Relaxed structures: P-6m2 MoP(0001) on Pbca PdS2(001)

10 cells of MoP(0001) on 3 of PdS2(001), with [10-10] along [010]; the film is strained by +1.8% and −0.6% in the plane and −0.2% along its normal. The learned potential PET-MAD placed the film on the substrate, for up to three pairs of terminations. DFT then relaxed up to 6 Å on each side of the interface, with the rest of the substrate held and the rest of the film rigid, and the same atoms of each slab alone.

The interface (40 Mo, 40 P, 36 Pd and 72 S atoms), relaxed in r2SCAN+rVV10:
188
Lattice="0 5.5589 0 -16.4398 0 0 0 0 48" pbc="T T F"
S -13.127 2.149 7.309
S -7.647 2.149 7.309
S -2.167 2.149 7.309
S -11.53 4.926 7.309
S -6.05 4.926 7.309
S -0.57 4.926 7.309
Pd -10.967 2.764 7.958
Pd -5.487 2.764 7.958
Pd -0.007 2.764 7.958
Pd -13.691 5.544 7.954
Pd -8.211 5.544 7.954
Pd -2.731 5.544 7.954
S -15.861 0.596 8.541
S -10.381 0.596 8.541
S -4.901 0.596 8.541
S -14.276 3.379 8.54
S -8.796 3.379 8.54
S -3.316 3.379 8.54
S -13.123 0.614 11.051
S -7.643 0.614 11.051
S -2.163 0.614 11.051
S -11.536 3.392 11.051
S -6.056 3.392 11.051
S -0.577 3.392 11.051
Pd -10.96 0 11.658
Pd -5.48 0 11.658
Pd 0 0 11.658
Pd -13.7 2.779 11.658
Pd -8.22 2.779 11.658
Pd -2.74 2.779 11.658
S -15.866 2.168 12.275
S -10.386 2.168 12.275
S -4.906 2.168 12.275
S -14.274 4.947 12.275
S -8.794 4.947 12.275
S -3.314 4.947 12.275
S -13.126 2.168 14.812
S -7.646 2.168 14.812
S -2.166 2.168 14.812
S -11.534 4.947 14.812
S -6.054 4.947 14.812
S -0.574 4.947 14.812
Pd -13.7 0 15.429
Pd -8.22 0 15.429
Pd -2.74 0 15.429
Pd -10.96 2.779 15.429
Pd -5.48 2.779 15.429
Pd 0 2.779 15.429
S -15.866 0.612 16.046
S -10.386 0.612 16.046
S -4.906 0.612 16.046
S -14.274 3.391 16.046
S -8.794 3.391 16.046
S -3.314 3.391 16.046
S -13.126 0.612 18.584
S -7.646 0.612 18.584
S -2.166 0.612 18.584
S -11.534 3.391 18.584
S -6.054 3.391 18.584
S -0.574 3.391 18.584
Pd -10.96 0 19.201
Pd -5.48 0 19.201
Pd 0 0 19.201
Pd -13.7 2.779 19.201
Pd -8.22 2.779 19.201
Pd -2.74 2.779 19.201
S -15.866 2.168 19.817
S -10.386 2.168 19.817
S -4.906 2.168 19.817
S -14.274 4.947 19.817
S -8.794 4.947 19.817
S -3.314 4.947 19.817
S -13.126 2.168 22.355
S -7.646 2.168 22.355
S -2.166 2.168 22.355
S -11.534 4.947 22.355
S -6.054 4.947 22.355
S -0.574 4.947 22.355
Pd -5.501 2.771 22.942
Pd -13.716 5.554 22.948
Pd -8.202 0.01 23.034
Pd -2.738 0.002 22.975
Pd -10.962 2.768 22.973
Pd -0.008 2.779 23.021
S -15.866 0.599 23.622
S -10.414 0.594 23.615
S -4.888 0.608 23.641
S -14.27 3.39 23.624
S -8.783 3.387 23.559
S -3.338 3.394 23.574
S -5.881 3.492 25.469
S -7.884 0.468 25.688
Pd -5.612 0.198 25.956
S -1.446 2.595 26.021
Pd -3.669 3.062 25.968
S -10.317 2.818 26.096
Pd -8.005 2.787 26.054
Pd -10.586 4.655 27.415
Pd -11.868 2.354 27.649
Pd -0.607 3.192 28.032
S -12.368 0.257 28.386
S -2.335 0.338 28.403
S -15.596 0.35 28.416
S -8.94 0.4 28.441
S -5.642 0.393 28.383
S -14.088 3.139 28.375
S -3.967 3.131 28.372
S -7.389 3.155 28.418
Mo -10.646 1.19 29.936
Mo -13.94 1.303 29.948
Mo -7.313 1.314 29.936
Mo -3.991 1.284 29.915
Mo -0.744 1.27 29.939
Mo -12.359 4.029 29.934
Mo -8.941 4.109 29.95
Mo -5.675 4.068 29.887
Mo -2.375 4.067 29.924
Mo -15.528 4.101 30.013
P -10.629 3.131 31.361
P -0.746 3.152 31.444
P -12.267 0.337 31.51
P -15.551 0.391 31.541
P -8.969 0.371 31.518
P -5.662 0.375 31.475
P -2.38 0.358 31.499
P -13.908 3.156 31.535
P -7.325 3.175 31.493
P -4.028 3.161 31.466
Mo -13.895 1.285 33.088
Mo -10.619 1.294 33.062
Mo -7.321 1.289 33.065
Mo -4.031 1.288 33.064
Mo -0.758 1.301 33.08
Mo -12.235 4.046 33.072
Mo -15.557 4.064 33.096
Mo -8.985 4.051 33.068
Mo -5.673 4.064 33.056
Mo -2.389 4.059 33.07
P -8.973 0.367 34.645
P -5.679 0.37 34.64
P -2.396 0.367 34.649
P -4.037 3.149 34.65
P -7.328 3.155 34.647
P -15.548 0.375 34.654
P -12.249 0.363 34.656
P -10.61 3.143 34.651
P -13.897 3.157 34.659
P -0.753 3.152 34.656
Mo -13.901 1.283 36.234
Mo -10.613 1.283 36.234
Mo -7.325 1.283 36.234
Mo -4.037 1.283 36.234
Mo -0.749 1.283 36.234
Mo -15.545 4.062 36.234
Mo -12.257 4.062 36.234
Mo -8.969 4.062 36.234
Mo -5.681 4.062 36.234
Mo -2.393 4.062 36.234
P -15.546 0.365 37.823
P -12.258 0.365 37.823
P -8.97 0.365 37.823
P -5.682 0.365 37.823
P -2.394 0.365 37.823
P -13.902 3.145 37.823
P -10.614 3.145 37.823
P -7.326 3.145 37.823
P -4.038 3.145 37.823
P -0.75 3.145 37.823
Mo -13.902 1.28 39.408
Mo -10.614 1.28 39.408
Mo -7.326 1.28 39.408
Mo -4.038 1.28 39.408
Mo -0.75 1.28 39.408
Mo -15.546 4.06 39.408
Mo -12.258 4.06 39.408
Mo -8.97 4.06 39.408
Mo -5.682 4.06 39.408
Mo -2.394 4.06 39.408
P -15.544 0.366 40.986
P -12.256 0.366 40.986
P -8.968 0.366 40.986
P -5.68 0.366 40.986
P -2.392 0.366 40.986
P -13.9 3.145 40.986
P -10.612 3.145 40.986
P -7.324 3.145 40.986
P -4.036 3.145 40.986
P -0.748 3.145 40.986

The strained slab of P-6m2 MoP(0001) alone (40 Mo and 40 P atoms), relaxed in r2SCAN+rVV10:
80
Lattice="0 5.5589 0 -16.4398 0 0 0 0 25.6" pbc="T T F"
Mo -14.525 1.905 7.332
Mo -11.237 1.905 7.332
Mo -7.95 1.904 7.332
Mo -4.661 1.904 7.332
Mo -1.374 1.905 7.332
Mo -16.169 4.683 7.332
Mo -12.881 4.683 7.332
Mo -9.593 4.683 7.332
Mo -6.304 4.684 7.332
Mo -3.018 4.684 7.332
P -16.169 0.999 8.715
P -12.881 0.999 8.716
P -9.594 0.999 8.716
P -6.306 0.999 8.716
P -3.017 0.999 8.716
P -14.525 3.779 8.717
P -11.237 3.779 8.717
P -7.949 3.779 8.716
P -4.661 3.779 8.716
P -1.373 3.779 8.716
Mo -14.525 1.912 10.389
Mo -11.237 1.912 10.389
Mo -7.949 1.912 10.389
Mo -4.661 1.912 10.389
Mo -1.373 1.912 10.389
Mo -16.169 4.691 10.389
Mo -12.881 4.691 10.389
Mo -9.593 4.691 10.389
Mo -6.305 4.691 10.389
Mo -3.017 4.691 10.389
P -16.169 0.999 11.957
P -12.881 0.999 11.957
P -9.593 0.999 11.957
P -6.305 0.999 11.957
P -3.017 0.999 11.957
P -14.525 3.778 11.957
P -11.237 3.778 11.958
P -7.949 3.778 11.957
P -4.661 3.778 11.957
P -1.373 3.778 11.957
Mo -14.525 1.911 13.554
Mo -11.237 1.911 13.554
Mo -7.949 1.911 13.554
Mo -4.661 1.911 13.554
Mo -1.373 1.911 13.554
Mo -16.169 4.69 13.554
Mo -12.881 4.69 13.554
Mo -9.593 4.69 13.554
Mo -6.305 4.69 13.554
Mo -3.017 4.69 13.554
P -16.17 0.993 15.142
P -12.882 0.993 15.142
P -9.594 0.993 15.142
P -6.306 0.993 15.142
P -3.018 0.993 15.142
P -14.526 3.772 15.142
P -11.238 3.772 15.142
P -7.95 3.772 15.142
P -4.662 3.772 15.142
P -1.374 3.772 15.142
Mo -14.526 1.908 16.728
Mo -11.238 1.908 16.728
Mo -7.95 1.908 16.728
Mo -4.662 1.908 16.728
Mo -1.374 1.908 16.728
Mo -16.17 4.687 16.728
Mo -12.882 4.687 16.728
Mo -9.594 4.687 16.728
Mo -6.306 4.687 16.728
Mo -3.018 4.687 16.728
P -16.168 0.994 18.306
P -12.88 0.994 18.306
P -9.592 0.994 18.306
P -6.304 0.994 18.306
P -3.016 0.994 18.306
P -14.524 3.773 18.306
P -11.236 3.773 18.306
P -7.948 3.773 18.306
P -4.66 3.773 18.306
P -1.372 3.773 18.306
